Relaxed point defects in SeS4Zn5 (I-4)

Each is one defect in a periodic cell, named by the atoms that it adds and removes. Nearby atoms may have rearranged, and its site needn't be the most stable one. Unless it was free, the lattice is the bulk crystal's, which may come from another functional.

One S vacancy (S19Se5Zn25, charge +2), loosely relaxed in r2SCAN:
49
Lattice="0 8.6062 -5.4438 8.6062 0 -5.4438 -4.3031 -4.3031 -8.1658" pbc="T T T"
S 1.697 3.455 -16.344
Zn 3.404 2.574 -15.04
Zn 0.008 4.253 -14.962
Zn 5.198 6.103 -14.997
Se 4.287 -4.277 -13.591
S 2.595 0.865 -13.65
S -0.875 2.594 -13.608
Se 4.315 4.301 -13.628
Zn 0.881 1.781 -12.329
Zn 2.471 -3.398 -12.201
Zn -2.536 3.423 -12.234
Zn 6.056 3.441 -12.202
Zn 2.58 5.155 -12.189
Zn 3.867 0.215 -11.919
S 3.428 -1.722 -10.868
Se 0.023 -0.027 -10.887
S -3.485 1.705 -10.921
S 5.154 1.734 -10.877
S 1.689 3.438 -10.894
S 6.896 5.157 -10.891
S 3.456 6.891 -10.908
S -1.72 5.123 -10.847
Zn -1.57 1.322 -9.803
Zn 3.4 2.583 -9.551
Zn 5.196 6.079 -9.589
Zn 6.785 0.873 -9.467
Zn 0.043 4.318 -9.481
Zn 1.778 -0.883 -9.41
S 0.885 -2.637 -8.18
S 6.008 -0.85 -8.156
S 2.627 0.862 -8.173
S 7.719 2.623 -8.189
Se 4.314 4.324 -8.163
S 0.859 6.043 -8.159
S -0.833 2.619 -8.125
Zn 0.942 1.756 -6.879
Zn 4.301 -0.006 -6.8
Zn 2.53 5.192 -6.769
Zn -0.905 6.819 -6.848
Zn 6.037 3.392 -6.744
Zn -0.46 -1.999 -6.512
S 1.697 3.449 -5.469
Se -0.004 0.031 -5.435
S 5.137 1.707 -5.448
Zn 3.388 2.551 -4.184
Zn 0.003 4.288 -4.138
Zn 1.822 -0.907 -4.049
S 2.651 0.853 -2.749
Zn 0.693 1.352 -1.783

One S vacancy (S19Se5Zn25, charge -2), relaxed in r2SCAN:
49
Lattice="0 8.6062 -5.4438 8.6062 0 -5.4438 -4.3031 -4.3031 -8.1658" pbc="T T T"
S 1.671 3.428 -16.304
Zn 5.247 6.053 -15.1
Zn 3.446 2.5 -15.035
Zn -0.044 4.354 -14.952
S 2.54 0.868 -13.648
S -0.888 2.605 -13.609
Se -4.295 4.236 -13.57
Se 4.334 4.317 -13.619
Zn 4.379 -0.458 -12.775
Zn 0.88 1.79 -12.331
Zn 2.54 -3.46 -12.178
Zn 6.086 3.333 -12.202
Zn 2.555 5.222 -12.198
Zn -2.539 3.368 -12.074
S 5.124 1.536 -11.06
S -1.662 5.286 -11.041
S 3.465 -1.731 -10.912
Se 0.029 0.032 -10.9
S 1.704 3.468 -10.918
S 6.897 5.128 -10.885
S 3.433 6.945 -10.843
S -3.342 1.603 -10.73
Zn 3.444 2.44 -9.709
Zn 6.798 0.902 -9.554
Zn -0.048 4.371 -9.609
Zn 5.192 6.064 -9.583
Zn 1.809 -0.907 -9.526
Zn -3.699 -2.08 -9.062
Zn -1.543 0.416 -8.952
S 0.912 -2.588 -8.174
S 5.997 -0.858 -8.184
S 2.607 0.861 -8.183
S -0.817 2.644 -8.198
S 7.675 2.589 -8.207
Se 4.246 4.258 -8.235
S 0.852 6.029 -8.174
Zn -0.929 -1.28 -7.319
Zn -0.907 6.832 -6.856
Zn 4.301 0.003 -6.81
Zn 0.891 1.822 -6.847
Zn 6.029 3.425 -6.787
Zn 2.517 5.192 -6.758
Se 0.055 0.034 -5.414
S 5.146 1.699 -5.428
S 1.721 3.472 -5.411
Zn 3.414 2.52 -4.059
Zn 0.011 4.335 -4.009
Zn 1.782 -0.765 -3.911
S 2.508 0.985 -2.561

One S vacancy (S19Se5Zn25, charge +1, atomic moments summing to 0.4 μB), loosely relaxed in r2SCAN:
49
Lattice="0 8.6062 -5.4438 8.6062 0 -5.4438 -4.3031 -4.3031 -8.1658" pbc="T T T"
S 1.703 3.457 -16.344
Zn 3.412 2.554 -15.043
Zn 0.011 4.279 -14.965
Zn 5.197 6.089 -15.016
S 2.601 0.863 -13.638
S -0.862 2.598 -13.606
Se 4.303 4.307 -13.62
Zn 0.883 1.77 -12.305
Zn 2.509 -3.401 -12.204
Zn -2.523 3.403 -12.196
Zn 6.07 3.43 -12.206
Zn 2.544 5.181 -12.192
Zn 4.145 0.105 -12.14
S 3.459 -1.7 -10.904
Se -0.01 -0.014 -10.874
S -3.449 1.689 -10.881
S 5.168 1.719 -10.885
S 1.693 3.445 -10.893
S -1.711 5.16 -10.886
S 6.904 5.159 -10.891
S 3.445 6.904 -10.893
Zn 3.407 2.55 -9.575
Zn 5.196 6.078 -9.591
Zn 1.781 -0.88 -9.468
Zn -1.755 0.934 -9.508
Zn 6.817 0.893 -9.457
Zn 0.012 4.31 -9.512
Se -4.29 -4.279 -8.151
S 0.864 -2.604 -8.183
S 6.007 -0.851 -8.165
S 2.611 0.859 -8.173
S -0.864 2.593 -8.165
S 7.748 2.623 -8.161
Se 4.311 4.309 -8.174
S 0.854 6.023 -8.162
Zn 0.904 1.777 -6.883
Zn -0.897 6.835 -6.855
Zn -0.743 -1.84 -6.753
Zn 4.301 -0.002 -6.803
Zn 2.534 5.194 -6.763
Zn 6.052 3.4 -6.746
Se -0.018 0.025 -5.453
S 1.697 3.453 -5.46
S 5.149 1.706 -5.445
Zn 3.402 2.551 -4.165
Zn 0.006 4.306 -4.101
Zn 1.778 -0.895 -4.038
S 2.635 0.859 -2.739
Zn 0.833 1.615 -1.563

One S vacancy (S19Se5Zn25, charge -3, atomic moments summing to 0.5 μB), relaxed in r2SCAN:
49
Lattice="0 8.6062 -5.4438 8.6062 0 -5.4438 -4.3031 -4.3031 -8.1658" pbc="T T T"
S 1.683 3.453 -16.338
Zn 3.423 2.503 -15.055
Zn 5.215 6.082 -15.124
Zn -0.037 4.335 -14.978
S 2.445 0.921 -13.659
S -0.923 2.615 -13.61
Se -4.298 4.29 -13.589
Se 4.366 4.305 -13.645
Zn 4.46 -0.169 -12.859
Zn 0.788 1.747 -12.279
Zn 2.56 -3.401 -12.186
Zn 6.119 3.355 -12.203
Zn 2.589 5.171 -12.213
Zn -2.592 3.372 -12.092
S 3.49 -1.645 -10.974
S 5.135 1.623 -10.992
S -1.669 5.232 -10.999
S 1.693 3.452 -10.91
S 6.907 5.141 -10.889
S 3.45 6.918 -10.88
Se -0.079 0.034 -10.805
S -3.392 1.625 -10.778
Zn 3.438 2.472 -9.664
Zn 1.798 -0.906 -9.57
Zn -0.054 4.335 -9.567
Zn 5.203 6.074 -9.59
Zn 6.859 0.933 -9.545
Zn -3.388 -2.016 -8.875
Zn -1.846 0.347 -8.715
S 0.997 -2.644 -8.22
S 6.011 -0.849 -8.2
S 2.609 0.848 -8.184
S -0.812 2.613 -8.177
S 7.763 2.565 -8.157
Se 4.259 4.286 -8.212
S 0.851 6.033 -8.179
Zn -1.015 -1.567 -7.418
Zn 4.316 0.004 -6.822
Zn 0.88 1.77 -6.837
Zn 6.09 3.418 -6.807
Zn -0.895 6.861 -6.849
Zn 2.501 5.189 -6.749
Se 0.013 -0.049 -5.478
S 5.153 1.719 -5.447
S 1.713 3.45 -5.418
Zn 3.429 2.534 -4.052
Zn 1.769 -0.776 -3.981
Zn 0.001 4.308 -4
S 2.546 0.925 -2.633

One Se vacancy (S20Se4Zn25, charge +2), relaxed in r2SCAN:
49
Lattice="0 8.6062 -5.4438 8.6062 0 -5.4438 -4.3031 -4.3031 -8.1658" pbc="T T T"
S 1.702 3.429 -16.33
Zn 3.424 2.567 -14.992
Zn 5.158 6.057 -15.013
Zn 0.003 4.305 -14.939
S 2.608 0.873 -13.62
S -0.872 2.593 -13.616
Se 4.313 4.311 -13.588
Zn 4.286 0.03 -12.264
Zn 0.912 1.759 -12.302
Zn 6.059 3.378 -12.169
Zn 2.533 5.19 -12.188
Zn 2.164 -3.227 -11.91
Zn -2.164 3.219 -11.878
S 3.456 -1.686 -10.897
Se -0.009 -0.008 -10.893
S -3.47 1.679 -10.875
S 5.156 1.684 -10.875
S 1.704 3.445 -10.898
S -1.701 5.189 -10.882
S 6.887 5.168 -10.864
S 3.427 6.905 -10.879
Zn -3.215 -2.168 -9.887
Zn 3.418 2.536 -9.586
Zn 5.142 6.078 -9.586
Zn 1.77 -0.857 -9.452
Zn 6.854 0.873 -9.512
Zn 0.041 4.295 -9.525
Zn -1.748 0.893 -9.433
S 0.882 -2.61 -8.184
S 5.991 -0.836 -8.175
S 2.62 0.866 -8.166
S -0.86 2.623 -8.156
S 7.735 2.595 -8.175
Se 4.303 4.304 -8.167
S -2.6 -0.872 -8.145
S 0.872 6.02 -8.148
Zn -1.093 6.477 -7.144
Zn -0.841 -1.788 -6.888
Zn 0.887 1.751 -6.885
Zn 4.268 -0.032 -6.795
Zn 6.082 3.455 -6.75
Zn 2.533 5.149 -6.738
Se -0.011 -0.006 -5.468
S 5.18 1.7 -5.485
S 1.691 3.422 -5.453
Zn 3.424 2.544 -4.178
Zn 1.737 -0.884 -4.066
Zn 0.007 4.293 -4.121
S 2.621 0.834 -2.744

One Se vacancy (S20Se4Zn25, charge -2), relaxed in r2SCAN:
49
Lattice="0 8.6062 -5.4438 8.6062 0 -5.4438 -4.3031 -4.3031 -8.1658" pbc="T T T"
S 1.746 3.418 -16.356
Zn 3.472 2.501 -15.082
Zn 0.054 4.281 -15.027
S 2.621 0.871 -13.611
S -0.827 2.63 -13.617
Se 4.298 4.302 -13.613
Zn -2.643 3.993 -12.735
Zn 0.891 1.797 -12.309
Zn 4.307 -0.063 -12.238
Zn 6.067 3.404 -12.184
Zn 2.53 5.194 -12.191
Zn 7.504 7.235 -11.82
S 3.423 -1.873 -11.068
S -3.423 1.844 -11.056
Se -0.005 0.007 -10.917
S 5.156 1.679 -10.864
S -1.668 5.224 -10.881
S 3.439 6.893 -10.854
S 1.673 3.489 -10.843
S 6.907 5.066 -10.817
Zn 5.154 -2.512 -9.655
Zn 1.82 -0.985 -9.611
Zn -1.828 0.983 -9.584
Zn 3.404 2.527 -9.578
Zn 5.203 6.016 -9.541
Zn 6.846 0.918 -9.388
Zn -0.02 4.444 -9.428
Zn -3.196 -2.974 -9.019
S 0.867 -2.594 -8.183
S 5.94 -0.871 -8.198
S -2.57 -0.765 -8.198
S 2.557 0.808 -8.23
S -0.856 2.629 -8.18
Se 4.264 4.273 -8.114
S 7.864 2.478 -7.981
S 0.746 6.144 -7.982
Zn -0.886 -1.698 -6.863
Zn 0.878 1.762 -6.88
Zn 4.262 0.003 -6.84
Zn 6.11 3.366 -6.734
Zn 2.477 5.238 -6.708
S 5.132 1.672 -5.465
Se 0.017 0.032 -5.409
S 1.673 3.434 -5.436
Zn 6.992 0.286 -4.666
Zn 3.406 2.513 -4.155
Zn 1.769 -0.907 -3.95
Zn -0.004 4.238 -3.942
S 2.625 0.862 -2.714

One Se vacancy (S20Se4Zn25, charge +1, atomic moments summing to 0.3 μB), relaxed in r2SCAN:
49
Lattice="0 8.6062 -5.4438 8.6062 0 -5.4438 -4.3031 -4.3031 -8.1658" pbc="T T T"
S 1.719 3.438 -16.347
Zn 3.42 2.541 -15.011
Zn 0.014 4.309 -14.967
Zn 5.19 6.07 -15.012
S 2.598 0.868 -13.61
S -0.889 2.617 -13.618
Se 4.31 4.305 -13.602
Zn 4.293 0.013 -12.257
Zn 0.882 1.774 -12.306
Zn 6.074 3.406 -12.182
Zn 2.533 5.193 -12.193
Zn 2.46 -3.379 -12.127
Zn -2.471 3.379 -12.132
S 3.463 -1.714 -10.905
Se -0.007 -0.006 -10.894
S -3.461 1.71 -10.9
S 5.161 1.695 -10.882
S 1.696 3.452 -10.894
S -1.72 5.169 -10.904
S 6.916 5.175 -10.869
S 3.44 6.903 -10.878
Zn -3.362 -2.44 -9.67
Zn 3.414 2.533 -9.587
Zn 5.173 6.068 -9.583
Zn 1.775 -0.887 -9.477
Zn -1.77 0.889 -9.468
Zn 6.846 0.879 -9.489
Zn 0.005 4.303 -9.529
S 0.865 -2.603 -8.174
S -2.614 -0.876 -8.165
S 2.614 0.852 -8.174
S -0.861 2.609 -8.166
Se 4.302 4.301 -8.165
S 6.017 -0.843 -8.148
S 7.739 2.583 -8.149
S 0.859 6.023 -8.144
Zn -0.875 -1.775 -6.875
Zn 0.89 1.759 -6.88
Zn -0.94 6.747 -6.92
Zn 4.286 -0.015 -6.796
Zn 6.072 3.433 -6.741
Zn 2.533 5.174 -6.74
Se -0.002 -0.004 -5.458
S 5.19 1.687 -5.453
S 1.696 3.432 -5.448
Zn 3.419 2.528 -4.152
Zn 0.011 4.287 -4.083
Zn 1.758 -0.889 -4.043
S 2.599 0.84 -2.719

One Se vacancy (S20Se4Zn25, charge -3, atomic moments summing to 0.5 μB), relaxed in r2SCAN:
49
Lattice="0 8.6062 -5.4438 8.6062 0 -5.4438 -4.3031 -4.3031 -8.1658" pbc="T T T"
S 1.782 3.505 -16.426
Zn 3.422 2.515 -15.106
Zn 0.057 4.286 -15.068
S -0.763 2.599 -13.654
S 2.638 0.854 -13.62
Se 4.305 4.305 -13.638
Zn 2.874 -3.792 -12.991
Zn -2.762 3.781 -12.842
Zn 0.915 1.774 -12.316
Zn 4.327 -0.053 -12.223
Zn 6.061 3.404 -12.19
Zn 2.537 5.19 -12.205
Zn 7.746 7.202 -11.707
S 3.428 -1.803 -11.002
S -3.436 1.799 -11.01
Se -0.004 0 -10.914
S 5.158 1.686 -10.857
S 1.684 3.476 -10.861
S -1.696 5.152 -10.917
S 3.437 6.896 -10.867
S 6.885 5.057 -10.822
Zn 5.202 -2.482 -9.655
Zn 1.82 -0.952 -9.57
Zn -1.827 0.961 -9.556
Zn 3.408 2.535 -9.577
Zn -0.031 4.432 -9.469
Zn 5.227 6.077 -9.547
Zn 6.833 0.889 -9.374
Zn -3.485 -2.967 -8.83
S 0.864 -2.596 -8.181
S 5.988 -0.893 -8.156
S -2.559 -0.761 -8.17
S 2.565 0.832 -8.202
S -0.854 2.627 -8.18
Se 4.273 4.299 -8.143
S 7.831 2.493 -8.019
S 0.778 6.105 -8.035
Zn -0.911 -1.755 -6.856
Zn 0.872 1.766 -6.858
Zn 4.302 0.002 -6.837
Zn 6.09 3.36 -6.747
Zn 2.487 5.23 -6.721
S 5.076 1.708 -5.466
Se 0.007 0.01 -5.416
S 1.658 3.444 -5.428
Zn 3.356 2.481 -4.114
Zn -0.04 4.243 -3.952
Zn 1.784 -0.88 -3.941
S 2.554 0.871 -2.644

One Zn vacancy (S20Se5Zn24, charge -1, atomic moments summing to 0.7 μB), relaxed in r2SCAN:
49
Lattice="0 8.6062 -5.4438 8.6062 0 -5.4438 -4.3031 -4.3031 -8.1658" pbc="T T T"
S 1.723 3.448 -16.303
Zn 3.463 2.536 -15.002
Zn 0.008 4.306 -14.965
Zn 5.224 6.045 -14.989
S 2.609 0.835 -13.609
S -0.853 2.599 -13.609
Se 4.384 4.262 -13.574
Zn 0.906 1.766 -12.303
Zn 2.541 -3.425 -12.191
Zn 4.331 0.024 -12.197
Zn -2.535 3.418 -12.187
Zn 2.604 5.165 -12.179
S 6.85 5.13 -10.951
S 3.458 -1.734 -10.861
Se 0.005 -0.014 -10.891
S -3.44 1.684 -10.914
S 5.147 1.738 -10.945
S 1.715 3.442 -10.894
S -1.683 5.17 -10.905
S 3.46 6.912 -10.864
Zn -3.419 -2.505 -9.593
Zn 3.458 2.469 -9.618
Zn 5.273 6.049 -9.604
Zn 1.785 -0.89 -9.467
Zn 6.758 0.927 -9.533
Zn -0.005 4.244 -9.512
Zn -1.749 0.947 -9.447
Se -4.293 -4.288 -8.179
S 0.901 -2.617 -8.152
S -2.585 -0.848 -8.177
S 6.012 -0.836 -8.168
S -0.92 2.644 -8.175
S 7.744 2.602 -8.189
Se 4.29 4.298 -8.182
S 0.849 6.007 -8.175
S 2.573 0.861 -8.144
Zn -0.874 -1.755 -6.862
Zn 0.803 1.822 -6.901
Zn 4.297 -0.008 -6.81
Zn 6.07 3.416 -6.776
Zn 2.524 5.188 -6.767
Zn -0.916 6.788 -6.812
Se -0.004 0.019 -5.448
S 5.165 1.703 -5.444
S 1.685 3.457 -5.45
Zn 3.397 2.537 -4.159
Zn -0.09 4.343 -4.151
Zn 1.762 -0.894 -4.025
S 2.607 0.861 -2.725

One interstitial S atom (S21Se5Zn25, charge -2), loosely relaxed in r2SCAN:
51
Lattice="0 8.6062 -5.4438 8.6062 0 -5.4438 -4.3031 -4.3031 -8.1658" pbc="T T T"
S 1.636 3.449 -16.352
Zn 3.324 2.467 -15.065
Zn 5.247 6.041 -15.01
Zn 0.016 4.338 -14.941
S 2.568 0.797 -13.616
S -0.771 2.579 -13.619
Se 3.897 4.217 -13.607
Zn 4.299 0.014 -12.259
Zn 0.94 1.814 -12.274
Zn -2.526 3.394 -12.321
Zn 6.064 3.505 -12.289
Zn 2.55 -3.435 -12.18
Zn 2.35 5.201 -12.138
S -1.698 5.184 -11.253
S 5.125 1.777 -10.976
S 3.487 -1.714 -10.905
Se 0.049 0.002 -10.922
S 3.476 6.898 -10.942
Se 8.535 8.524 -10.937
S -3.388 1.774 -10.846
S 1.625 3.46 -10.784
S 6.919 5.132 -10.606
Zn 3.41 2.53 -9.595
Zn -3.425 -2.616 -9.547
Zn 1.83 -0.875 -9.51
Zn -1.738 0.829 -9.497
Zn 6.818 1.053 -9.549
Zn 5.145 6.039 -9.543
Zn -0.1 4.291 -9.442
S 0.83 -2.504 -8.214
S -2.676 -0.855 -8.228
S 5.934 -0.54 -8.238
S 2.611 0.86 -8.179
S -1.784 5.136 -8.23
S -0.769 2.27 -8.081
S 7.818 2.609 -8.129
Se 4.343 4.219 -8.135
S 1.167 6.073 -8.13
Zn -0.918 -1.664 -6.97
Zn -0.921 6.766 -6.956
Zn 4.303 0.044 -6.818
Zn 0.943 1.658 -6.774
Zn 6.105 3.333 -6.742
Zn 2.637 5.144 -6.709
Se 0.016 -0.057 -5.358
S 5.154 1.693 -5.396
S 1.702 3.439 -5.407
Zn 3.423 2.564 -4.131
Zn 1.903 -0.874 -4.007
Zn 0.056 4.349 -3.963
S 2.633 0.908 -2.7

One interstitial S atom (S21Se5Zn25, charge -1, atomic moments summing to 0.7 μB), loosely relaxed in r2SCAN:
51
Lattice="0 8.6062 -5.4438 8.6062 0 -5.4438 -4.3031 -4.3031 -8.1658" pbc="T T T"
S 1.706 3.461 -16.358
Zn 3.358 2.479 -15.064
Zn 0.036 4.325 -14.97
S 6.069 4.786 -13.901
S 2.542 0.756 -13.644
S -0.815 2.618 -13.632
Se 3.778 3.783 -13.132
Zn 4.306 0.041 -12.301
Zn 0.934 1.827 -12.305
Zn -2.515 3.531 -12.284
Zn 2.602 -3.451 -12.25
Zn 6.225 3.317 -12.064
Zn 2.301 5.259 -12.046
S -1.56 5.347 -11.252
S 3.485 -1.704 -10.952
Se 0.045 0.025 -10.905
S 3.475 6.899 -10.878
S 5.168 1.656 -10.829
S -3.356 1.86 -10.839
S 1.497 3.467 -10.736
S 6.982 5.119 -10.723
Zn 5.415 -2.216 -9.859
Zn 3.356 2.573 -9.634
Zn 5.213 6.05 -9.563
Zn -3.409 -2.577 -9.546
Zn 1.861 -0.833 -9.533
Zn -1.702 0.939 -9.47
Zn 6.939 1.029 -9.476
Zn -0.313 4.305 -9.405
S 0.926 -2.517 -8.269
S -2.62 -0.796 -8.243
S 6.063 -0.633 -8.202
S 2.686 0.856 -8.178
Se 4.304 4.277 -8.172
S 0.892 5.968 -8.153
S 7.831 2.677 -8.137
S -0.68 2.378 -7.999
Zn -0.785 -1.563 -7.074
Zn -1.075 6.58 -7.04
Zn 4.338 -0.014 -6.814
Zn 1.077 1.703 -6.754
Zn 6.055 3.328 -6.764
Zn 2.56 5.196 -6.74
Se -0.041 8.512 -5.545
Se 0.071 -0.006 -5.393
S 5.158 1.666 -5.419
S 1.768 3.477 -5.385
Zn 3.455 2.535 -4.096
Zn 1.81 -0.927 -3.974
Zn 0.135 4.405 -3.966
S 2.621 0.858 -2.706

One interstitial Se atom (S20Se6Zn25, charge -2), loosely relaxed in r2SCAN:
51
Lattice="0 8.6062 -5.4438 8.6062 0 -5.4438 -4.3031 -4.3031 -8.1658" pbc="T T T"
S 1.706 3.472 -16.32
Zn 3.41 2.554 -15.039
Zn 0.054 4.353 -14.883
S 2.654 0.881 -13.597
Se 4.231 4.301 -13.568
S -0.689 2.603 -13.53
Zn -2.761 3.27 -12.603
Zn 2.576 -3.515 -12.336
Zn 4.396 0.021 -12.271
Zn 1.013 1.788 -12.228
Zn 6.043 3.396 -12.194
Zn 2.543 5.256 -12.118
Se 8.213 8.255 -11.283
S 3.337 -1.678 -11.002
S -3.474 1.807 -10.975
S 5.202 1.693 -10.852
S 6.9 5.087 -10.908
Se 0.024 0.088 -10.839
S 1.82 3.458 -10.826
S 3.47 6.955 -10.81
Se -1.338 5.723 -9.65
Zn 4.954 -2.45 -9.574
Zn -1.737 1.19 -9.572
Zn 5.262 6.082 -9.592
Zn 1.796 -0.84 -9.458
Zn 3.511 2.514 -9.526
Zn 6.842 0.906 -9.336
Zn -3.247 -2.652 -9.169
Zn 0.386 4.215 -9.211
S -2.528 -0.461 -8.3
S 5.605 -0.637 -8.162
Se 4.504 4.246 -8.153
S 0.921 -2.519 -8.113
S 2.506 0.951 -8.125
S 7.909 2.56 -8.054
S -0.778 2.618 -8.026
S 1.298 5.942 -7.93
Zn -1.153 6.512 -7.359
S -2.522 -3.145 -6.98
Zn -0.886 -1.609 -6.862
Zn 4.148 0.173 -6.675
Zn 0.895 1.798 -6.686
Zn 6.225 3.364 -6.707
Zn 2.887 5.117 -6.595
S 5.119 1.8 -5.354
Se 0.068 0.041 -5.31
S 1.777 3.483 -5.339
Zn 3.411 2.569 -3.982
Zn -0.013 4.28 -4.033
Zn 1.833 -0.916 -3.859
S 2.647 0.883 -2.6

One interstitial Se atom (S20Se6Zn25, charge -1, atomic moments summing to 0.7 μB), loosely relaxed in r2SCAN:
51
Lattice="0 8.6062 -5.4438 8.6062 0 -5.4438 -4.3031 -4.3031 -8.1658" pbc="T T T"
S 1.725 3.478 -16.356
Zn 3.417 2.564 -15.052
Zn 0.059 4.342 -14.952
S 2.653 0.877 -13.623
S -0.671 2.621 -13.553
Se 4.227 4.31 -13.575
Zn -2.627 3.287 -12.515
Zn 2.599 -3.43 -12.266
Zn 4.351 -0.002 -12.265
Zn 1.021 1.785 -12.235
Zn 6.057 3.438 -12.212
Zn 2.52 5.251 -12.127
S -2.438 5.377 -11.797
S -3.47 1.779 -10.974
S 3.33 -1.631 -10.919
Se 0.005 0.078 -10.857
S 5.184 1.699 -10.905
S 6.909 5.17 -10.941
S 1.807 3.454 -10.823
S 3.452 6.952 -10.835
Zn -1.792 1.038 -9.563
Zn 5.236 6.095 -9.608
Zn -3.405 -2.545 -9.536
Zn 4.981 -2.419 -9.494
Zn 3.509 2.509 -9.538
Se -1.243 5.725 -9.529
Zn 1.749 -0.815 -9.432
Zn 6.816 0.889 -9.44
Zn 0.392 4.128 -9.165
S -2.622 -0.693 -8.325
S 7.814 2.61 -8.194
Se 4.459 4.274 -8.173
S 0.885 -2.549 -8.142
S 5.72 -0.627 -8.098
S 2.533 0.941 -8.118
S -0.837 2.52 -8.048
S 1.266 5.95 -7.892
Zn -1.021 6.683 -7.207
Zn -0.919 -1.66 -6.982
Zn 4.177 0.172 -6.67
Zn 0.878 1.76 -6.707
Zn 6.184 3.389 -6.74
Zn 2.869 5.107 -6.568
Se 8.42 -0.129 -5.727
Se 0.028 -0.024 -5.37
S 5.161 1.805 -5.363
S 1.765 3.45 -5.361
Zn -0.006 4.333 -4.109
Zn 3.432 2.56 -4.021
Zn 1.797 -0.955 -3.907
S 2.632 0.863 -2.665

One interstitial Zn atom (S20Se5Zn26, charge +2), relaxed in r2SCAN:
51
Lattice="0 8.6062 -5.4438 8.6062 0 -5.4438 -4.3031 -4.3031 -8.1658" pbc="T T T"
S 1.693 3.449 -16.327
Zn 3.387 2.52 -15.03
Zn 0.012 4.313 -14.979
Zn 5.011 6.016 -15.036
Se 4.31 -4.256 -13.585
S 2.588 0.858 -13.617
S -0.846 2.618 -13.606
Se 4.288 4.272 -13.598
Zn 4.283 0.006 -12.273
Zn 0.896 1.75 -12.305
Zn -2.58 3.306 -12.259
Zn 2.497 -3.417 -12.179
Zn 6.063 3.412 -12.192
Zn 2.532 5.183 -12.198
S 3.406 -1.679 -10.919
Se -0.014 0.005 -10.895
S -3.455 1.701 -10.877
S 5.138 1.705 -10.908
S 1.721 3.431 -10.91
S 6.893 5.117 -10.859
S -1.702 5.181 -10.892
S 3.488 6.879 -10.907
Zn -3.408 -2.523 -9.6
Zn 3.418 2.532 -9.589
Zn 5.213 6.074 -9.555
Zn 1.745 -0.886 -9.494
Zn -1.777 0.87 -9.491
Zn 6.788 1.023 -9.482
Zn 0.043 4.134 -9.546
S 0.888 -2.606 -8.18
S 6.028 -0.872 -8.182
S -2.625 -0.846 -8.185
S 2.615 0.844 -8.183
Se 4.294 4.301 -8.179
S 0.847 5.998 -8.177
S -0.873 2.57 -8.149
S 7.745 2.613 -8.146
Zn -0.885 -1.762 -7.021
Zn 0.975 1.901 -6.968
Zn 4.228 0.053 -6.731
Zn 6.061 3.428 -6.743
Zn 2.644 5.145 -6.66
Zn -0.886 6.829 -6.67
Se 0.023 0.021 -5.468
S 5.16 1.71 -5.448
S 1.694 3.447 -5.43
Zn -0.858 -1.743 -4.07
Zn 3.426 2.537 -4.136
Zn -0.002 4.299 -4.06
Zn 1.928 -0.855 -4.031
S 2.614 0.875 -2.715

S in place of one Zn atom (S21Se5Zn24, charge +2), loosely relaxed in r2SCAN:
50
Lattice="0 8.6062 -5.4438 8.6062 0 -5.4438 -4.3031 -4.3031 -8.1658" pbc="T T T"
S 1.742 3.44 -16.281
Zn 3.397 2.376 -15.06
Zn -0.003 4.295 -14.958
S 2.594 0.821 -13.582
S -0.852 2.597 -13.61
Se 4.414 4.269 -13.552
Zn 4.265 -0.109 -12.264
Zn 0.871 1.757 -12.31
Zn 2.525 -3.441 -12.201
Zn -2.529 3.405 -12.227
S 6.1 3.434 -12.22
Zn 2.488 5.237 -12.077
Se 0.012 0.001 -10.865
S -3.458 1.691 -10.928
S 1.699 3.433 -10.894
S -1.695 5.16 -10.93
S 6.912 5.266 -10.934
S 3.469 6.931 -10.875
S 3.439 -1.766 -10.843
S 5.054 1.598 -10.838
Zn 5.294 -2.443 -9.652
Zn -3.405 -2.537 -9.602
Zn 0.03 4.4 -9.601
Zn 1.777 -0.896 -9.454
Zn -1.828 0.806 -9.528
Zn 6.866 0.901 -9.481
Zn 3.355 2.547 -9.533
Zn 5.146 6.11 -9.515
S -0.852 2.613 -8.267
Se -4.301 -4.295 -8.168
S 0.92 -2.634 -8.165
S -2.599 -0.876 -8.156
S 5.984 -0.818 -8.179
S 2.58 0.857 -8.153
S 7.745 2.607 -8.177
Se 4.311 4.296 -8.169
S 0.875 6.025 -8.192
Zn -0.844 6.945 -6.962
Zn -0.85 -1.779 -6.896
Zn 4.293 0.039 -6.789
Zn 0.905 1.775 -6.829
Zn 2.54 5.211 -6.76
Zn 6.066 3.389 -6.747
Se -0.011 0.005 -5.47
S 1.705 3.463 -5.465
S 5.161 1.707 -5.423
Zn 3.409 2.54 -4.135
Zn 0.019 4.258 -4.099
Zn 1.778 -0.847 -4.039
S 2.618 0.864 -2.721

Se in place of one Zn atom (S20Se6Zn24, charge +2), relaxed in r2SCAN:
50
Lattice="0 8.6062 -5.4438 8.6062 0 -5.4438 -4.3031 -4.3031 -8.1658" pbc="T T T"
S 1.719 3.46 -16.293
Zn 3.387 2.411 -15.078
Zn -0.015 4.306 -14.957
S 2.592 0.835 -13.6
S -0.851 2.6 -13.607
Se 4.29 4.318 -13.64
Zn 4.25 -0.113 -12.299
Zn 0.875 1.76 -12.314
Zn 2.521 -3.432 -12.208
Zn -2.519 3.407 -12.218
Se 6.091 3.399 -12.188
Zn 2.48 5.245 -12.107
S 3.434 -1.746 -10.862
Se 0.014 -0.004 -10.886
S -3.445 1.698 -10.913
S 1.704 3.439 -10.905
S -1.69 5.159 -10.92
S 6.936 5.291 -10.863
S 3.461 6.927 -10.879
S 5.067 1.589 -10.826
Zn 5.276 -2.454 -9.658
Zn -3.401 -2.543 -9.596
Zn 0.04 4.396 -9.6
Zn 1.768 -0.893 -9.464
Zn -1.814 0.797 -9.535
Zn 3.338 2.563 -9.523
Zn 5.129 6.124 -9.507
Zn 6.895 0.879 -9.446
S -0.791 2.571 -8.281
Se -4.293 -4.291 -8.157
S 0.89 -2.614 -8.169
S -2.6 -0.873 -8.16
S 5.997 -0.841 -8.174
S 2.6 0.847 -8.162
S 7.75 2.607 -8.168
Se 4.307 4.299 -8.166
S 0.874 6.019 -8.182
Zn -0.867 -1.777 -6.886
Zn -0.834 6.941 -6.937
Zn 4.304 0.023 -6.794
Zn 0.938 1.75 -6.822
Zn 2.541 5.213 -6.751
Zn 6.065 3.39 -6.747
Se -0.007 -0.002 -5.462
S 1.712 3.456 -5.465
S 5.158 1.703 -5.436
Zn 3.413 2.529 -4.14
Zn 0.054 4.259 -4.07
Zn 1.779 -0.859 -4.031
S 2.611 0.862 -2.725
